Relaxed crystal structures

Y3MgN (Pm-3m), relaxed in r2SCAN+rVV10:
{"group": "Pm-3m", "cell": {"a": 4.868}, "sites": [["Y", "3c", 0, 0.5, 0.5], ["Mg", "1a", 0, 0, 0], ["N", "1b", 0.5, 0.5, 0.5]]}

La3MgN (Pm-3m), relaxed in r2SCAN+rVV10:
{"group": "Pm-3m", "cell": {"a": 5.162}, "sites": [["La", "3c", 0, 0.5, 0.5], ["Mg", "1a", 0, 0, 0], ["N", "1b", 0.5, 0.5, 0.5]]}

CaLa3N (Pm-3m), relaxed in r2SCAN+rVV10:
{"group": "Pm-3m", "cell": {"a": 5.271}, "sites": [["La", "3c", 0, 0.5, 0.5], ["Ca", "1a", 0, 0, 0], ["N", "1b", 0.5, 0.5, 0.5]]}

LiLa3N (Pm-3m), relaxed in r2SCAN+rVV10:
{"group": "Pm-3m", "cell": {"a": 5.145}, "sites": [["La", "3c", 0, 0.5, 0.5], ["Li", "1a", 0, 0, 0], ["N", "1b", 0.5, 0.5, 0.5]]}

ThSb3N (P21/m), relaxed in r2SCAN+rVV10:
{"group": "P2_1/m", "cell": {"a": 4.275, "b": 4.05, "c": 15.145, "beta": 92.85}, "sites": [["Th", "2e", 0.2589, 0.25, 0.0733], ["N", "2e", 0.7503, 0.25, 0.0035], ["Sb", "2e", 0.7892, 0.75, 0.2171], ["Sb", "2e", 0.1629, 0.25, 0.3044], ["Sb", "2e", 0.7913, 0.25, 0.4627]]}

ThAs3N (P21/m), relaxed in r2SCAN+rVV10:
{"group": "P2_1/m", "cell": {"a": 4.293, "b": 3.776, "c": 13.797, "beta": 98.58}, "sites": [["Th", "2e", 0.2885, 0.25, 0.086], ["N", "2e", 0.7546, 0.25, 0.0107], ["As", "2e", 0.8526, 0.75, 0.2185], ["As", "2e", 0.113, 0.25, 0.3174], ["As", "2e", 0.8299, 0.25, 0.4604]]}

As (P-3m1), relaxed in r2SCAN+rVV10:
{"group": "P-3m1", "cell": {"a": 3.586, "c": 4.535}, "sites": [["As", "2d", "1/3", "2/3", 0.1506]]}

ThSb3N (P4/nmm), relaxed in r2SCAN+rVV10:
{"group": "P4/nmm", "origin": 2, "cell": {"a": 4.319, "c": 13.628}, "sites": [["Th", "2c", 0.25, 0.25, 0.0772], ["N", "2a", 0.75, 0.25, 0], ["Sb", "4f", 0.75, 0.25, 0.2782], ["Sb", "2b", 0.75, 0.25, 0.5]]}

ThSb3N (P4/nmm), relaxed in PBEsol:
{"group": "P4/nmm", "origin": 2, "cell": {"a": 4.3, "c": 13.538}, "sites": [["Th", "2c", 0.25, 0.25, 0.077], ["N", "2a", 0.75, 0.25, 0], ["Sb", "4f", 0.75, 0.25, 0.2771], ["Sb", "2b", 0.75, 0.25, 0.5]]}

ThSb3N (P21/m), relaxed in r2SCAN+rVV10:
{"group": "P2_1/m", "cell": {"a": 4.347, "b": 4.269, "c": 27.955, "beta": 89.12}, "sites": [["Th", "2e", 0.7408, 0.75, 0.0984], ["Th", "2e", 0.2357, 0.25, 0.1738], ["N", "2e", 0.7367, 0.25, 0.1388], ["N", "2e", 0.2356, 0.75, 0.1353], ["Sb", "2e", 0.7501, 0.25, 0.0004], ["Sb", "2e", 0.7939, 0.25, 0.2815], ["Sb", "2e", 0.3493, 0.75, 0.2704], ["Sb", "2e", 0.8155, 0.25, 0.3861], ["Sb", "2e", 0.2698, 0.75, 0.39], ["Sb", "2e", 0.7255, 0.25, 0.505]]}

ThNTe3 (P4/nmm), relaxed in r2SCAN+rVV10:
{"group": "P4/nmm", "origin": 2, "cell": {"a": 4.287, "c": 15.684}, "sites": [["Th", "2c", 0.25, 0.25, 0.0682], ["N", "2a", 0.75, 0.25, 0], ["Te", "4f", 0.75, 0.25, 0.2445], ["Te", "2b", 0.75, 0.25, 0.5]]}

ThSnNTe2 (P4/nmm), relaxed in r2SCAN+rVV10:
{"group": "P4/nmm", "origin": 2, "cell": {"a": 4.389, "c": 13.606}, "sites": [["Th", "2c", 0.25, 0.25, 0.0759], ["N", "2a", 0.75, 0.25, 0], ["Te", "4f", 0.75, 0.25, 0.2704], ["Sn", "2b", 0.75, 0.25, 0.5]]}

ThSb3N (P21/m), relaxed in LDA:
{"group": "P2_1/m", "cell": {"a": 4.27, "b": 4.236, "c": 27.467, "beta": 89.82}, "sites": [["Th", "2e", 0.7483, 0.75, 0.0988], ["Th", "2e", 0.2475, 0.25, 0.1752], ["N", "2e", 0.7478, 0.25, 0.1387], ["N", "2e", 0.2471, 0.75, 0.1363], ["Sb", "2e", 0.7497, 0.25, 0.0001], ["Sb", "2e", 0.768, 0.25, 0.2799], ["Sb", "2e", 0.3023, 0.75, 0.2717], ["Sb", "2e", 0.7898, 0.25, 0.3866], ["Sb", "2e", 0.2572, 0.75, 0.3886], ["Sb", "2e", 0.7317, 0.25, 0.5043]]}

ThBi3N (P21/m), relaxed in r2SCAN+rVV10:
{"group": "P2_1/m", "cell": {"a": 4.454, "b": 4.382, "c": 29.433, "beta": 89.47}, "sites": [["Th", "2e", 0.7442, 0.75, 0.096], ["Th", "2e", 0.2408, 0.25, 0.1639], ["N", "2e", 0.7415, 0.25, 0.1329], ["N", "2e", 0.2417, 0.75, 0.1284], ["Bi", "2e", 0.7498, 0.25, 0.0008], ["Bi", "2e", 0.7538, 0.25, 0.2729], ["Bi", "2e", 0.2553, 0.75, 0.2576], ["Bi", "2e", 0.7508, 0.25, 0.3753], ["Bi", "2e", 0.2517, 0.75, 0.389], ["Bi", "2e", 0.7507, 0.25, 0.5088]]}

ThSb3N (P21/m), relaxed in r2SCAN+rVV10:
{"group": "P2_1/m", "cell": {"a": 4.331, "b": 4.284, "c": 41.908, "beta": 89.75}, "sites": [["Th", "2e", 0.2489, 0.25, 0.0252], ["Th", "2e", 0.7438, 0.75, 0.1573], ["Th", "2e", 0.2443, 0.25, 0.2075], ["N", "2e", 0.75, 0.25, 0.0004], ["N", "2e", 0.7425, 0.25, 0.1841], ["N", "2e", 0.2412, 0.75, 0.1819], ["Sb", "2e", 0.7468, 0.25, 0.0918], ["Sb", "2e", 0.2457, 0.75, 0.0913], ["Sb", "2e", 0.8135, 0.25, 0.2796], ["Sb", "2e", 0.3669, 0.75, 0.2718], ["Sb", "2e", 0.8437, 0.25, 0.3488], ["Sb", "2e", 0.301, 0.75, 0.3518], ["Sb", "2e", 0.7596, 0.25, 0.4282], ["Sb", "2e", 0.3064, 0.75, 0.4218], ["Sb", "2e", 0.773, 0.25, 0.4976]]}

ThSb3N (P21/m), relaxed in r2SCAN+rVV10:
{"group": "P2_1/m", "cell": {"a": 4.353, "b": 4.114, "c": 29.936, "beta": 92.36}, "sites": [["Th", "2e", 0.7755, 0.75, 0.0948], ["Th", "2e", 0.2904, 0.25, 0.1672], ["N", "2e", 0.7869, 0.25, 0.132], ["N", "2e", 0.2865, 0.75, 0.1284], ["Sb", "2e", 0.7506, 0.25, -0.0006], ["Sb", "2e", 0.8122, 0.75, 0.235], ["Sb", "2e", 0.1413, 0.25, 0.283], ["Sb", "2e", 0.7681, 0.25, 0.3609], ["Sb", "2e", 0.1564, 0.75, 0.4005], ["Sb", "2e", 0.8062, 0.75, 0.4803]]}
